Relaxed structures: Fm-3m LiCl(100) on Pna21 MgSiN2(010)

2 cells of LiCl(100) on 1 of MgSiN2(010), with [010] along [001]; the film is strained by +3.5% and −2.1% in the plane and −0.1% along its normal. The learned potential PET-MAD placed the film on the substrate, for up to three pairs of terminations. DFT then relaxed up to 6 Å on each side of the interface, with the rest of the substrate held and the rest of the film rigid, and the same atoms of each slab alone.

The interface (16 Cl, 16 Li, 12 Mg, 24 N and 12 Si atoms), relaxed in r2SCAN+rVV10:
80
Lattice="4.9739 0 0 0 5.2609 0 0 0 51.2" pbc="T T F"
N 2.893 2.103 6.67
Mg 4.916 2.171 6.827
N 0.722 0.272 7.066
Si 2.347 0.647 7.163
N 3.202 4.99 8.294
Mg 2.475 3.116 8.404
Si 4.932 4.886 8.466
N 0.377 3.203 8.648
N 0.383 0.575 9.886
Mg 2.491 0.452 10.129
Si 4.906 2.266 10.064
N 3.179 2.385 10.258
N 0.697 2.888 11.491
Si 2.422 3 11.686
Mg 4.971 4.82 11.669
N 2.87 4.688 11.879
N 2.87 2.057 13.099
Si 2.422 0.37 13.292
Mg 4.971 2.189 13.309
N 0.694 0.257 13.484
N 3.18 5.004 14.717
Mg 2.485 3.072 14.892
Si 4.909 4.891 14.909
N 0.383 3.204 15.102
N 0.383 0.573 16.322
Mg 2.485 0.441 16.531
Si 4.909 2.261 16.514
N 3.18 2.373 16.707
N 0.694 2.888 17.939
Si 2.422 3 18.132
Mg 4.971 4.82 18.115
N 2.87 4.688 18.324
N 2.87 2.057 19.544
Si 2.424 0.368 19.737
Mg 0.002 2.189 19.759
N 0.694 0.254 19.931
N 3.181 5.008 21.162
Mg 2.494 3.077 21.326
Si 4.908 4.896 21.358
N 0.385 3.207 21.568
N 0.385 0.58 22.761
Mg 2.467 0.473 22.986
Si 4.925 2.252 22.981
N 3.194 2.35 23.166
N 0.706 2.864 24.418
Si 2.37 3.214 24.371
Mg 4.926 4.819 24.539
N 2.877 4.745 24.68
Li 0.381 2.424 26.429
Cl 2.892 2.355 26.633
Li 2.766 5.173 26.587
Cl 0.346 5.186 26.903
Cl 0.348 2.511 29.299
Cl 2.827 5.122 29.324
Li 2.833 2.516 29.357
Li 0.336 5.132 29.38
Li 0.344 2.502 31.855
Cl 2.831 2.502 31.855
Cl 0.344 5.133 31.855
Li 2.831 5.133 31.855
Cl 0.344 2.502 34.393
Li 2.831 2.502 34.393
Li 0.344 5.133 34.393
Cl 2.831 5.133 34.393
Li 0.344 2.502 36.932
Cl 2.831 2.502 36.932
Cl 0.344 5.133 36.932
Li 2.831 5.133 36.932
Cl 0.344 2.502 39.471
Li 2.831 2.502 39.471
Li 0.344 5.133 39.471
Cl 2.831 5.133 39.471
Li 0.35 2.511 42.048
Cl 2.83 2.499 41.982
Cl 0.343 5.13 41.982
Li 2.837 5.142 42.048
Li 2.832 2.507 44.407
Li 0.345 5.138 44.407
Cl 0.345 2.5 44.584
Cl 2.832 5.131 44.584

The strained slab of Fm-3m LiCl(100) alone (16 Cl and 16 Li atoms), relaxed in r2SCAN+rVV10:
32
Lattice="4.9739 0 0 0 5.2609 0 0 0 32" pbc="T T F"
Cl 2.833 2.504 7.079
Cl 0.344 5.132 7.077
Li 0.345 2.52 7.264
Li 2.832 5.151 7.263
Li 2.832 2.507 9.601
Li 0.344 5.151 9.6
Cl 0.346 2.504 9.679
Cl 2.831 5.135 9.678
Li 0.345 2.507 12.193
Cl 2.832 2.507 12.193
Cl 0.345 5.137 12.193
Li 2.832 5.137 12.193
Cl 0.345 2.507 14.732
Li 2.832 2.507 14.732
Li 0.345 5.137 14.732
Cl 2.832 5.137 14.732
Li 0.345 2.507 17.271
Cl 2.832 2.507 17.271
Cl 0.345 5.137 17.271
Li 2.832 5.137 17.271
Cl 0.345 2.507 19.809
Li 2.832 2.507 19.809
Li 0.345 5.137 19.809
Cl 2.832 5.137 19.809
Cl 2.831 2.504 22.321
Cl 0.344 5.134 22.321
Li 0.351 2.516 22.386
Li 2.838 5.146 22.386
Li 2.833 2.512 24.745
Li 0.346 5.142 24.745
Cl 0.346 2.505 24.922
Cl 2.833 5.135 24.922

The interface (16 Cl, 16 Li, 12 Mg, 24 N and 12 Si atoms), relaxed in r2SCAN+rVV10:
80
Lattice="4.9739 0 0 0 5.2609 0 0 0 51.2" pbc="T T F"
N 0.668 2.891 6.672
Mg 4.923 4.757 6.827
N 2.91 4.677 7.094
Si 2.206 3.144 7.152
N 2.884 2.048 8.276
Mg 4.939 2.175 8.444
Si 2.416 0.367 8.461
N 0.69 0.256 8.647
N 3.176 5.019 9.9
Mg 2.484 3.079 10.099
Si 4.907 4.893 10.079
N 0.373 3.203 10.273
N 0.381 0.576 11.492
Mg 2.485 0.441 11.707
Si 4.909 2.261 11.69
N 3.18 2.373 11.882
N 0.694 2.888 13.115
Si 2.422 3 13.307
Mg 4.971 4.82 13.29
N 2.87 4.688 13.5
N 2.87 2.057 14.72
Si 2.422 0.37 14.913
Mg 4.971 2.189 14.93
N 0.694 0.257 15.105
N 3.18 5.004 16.338
Mg 2.485 3.072 16.513
Si 4.909 4.891 16.53
N 0.383 3.204 16.723
N 0.383 0.573 17.943
Si 4.909 2.261 18.135
Mg 2.485 0.441 18.152
N 3.18 2.373 18.328
N 0.694 2.888 19.56
Mg 4.973 4.82 19.739
Si 2.424 3 19.752
N 2.868 4.688 19.945
N 2.867 2.059 21.165
Si 2.427 0.369 21.359
Mg 4.972 2.183 21.367
N 0.697 0.246 21.569
N 3.189 4.995 22.776
Mg 2.462 3.086 22.972
Si 4.906 4.884 23.001
N 0.41 3.205 23.2
N 0.387 0.555 24.413
Si 4.735 2.16 24.403
Mg 2.454 0.495 24.552
N 3.133 2.367 24.702
Li 0.251 5.243 26.432
Cl 0.483 2.734 26.645
Li 2.899 2.741 26.581
Cl 2.831 5.181 26.892
Cl 2.864 2.61 29.307
Cl 0.358 5.259 29.322
Li 2.842 0.007 29.371
Li 0.372 2.615 29.375
Cl 0.367 2.621 31.858
Li 2.854 2.621 31.858
Li 0.367 5.252 31.858
Cl 2.854 5.252 31.858
Li 0.367 2.621 34.397
Cl 2.854 2.621 34.397
Cl 0.367 5.252 34.397
Li 2.854 5.252 34.397
Cl 0.367 2.621 36.935
Li 2.854 2.621 36.935
Li 0.367 5.252 36.935
Cl 2.854 5.252 36.935
Li 0.367 2.621 39.474
Cl 2.854 2.621 39.474
Cl 0.367 5.252 39.474
Li 2.854 5.252 39.474
Cl 0.367 2.618 41.985
Cl 2.854 5.249 41.985
Li 0.373 0 42.051
Li 2.86 2.63 42.051
Li 0.368 2.626 44.41
Li 2.855 5.257 44.41
Cl 2.855 2.619 44.587
Cl 0.368 5.25 44.587
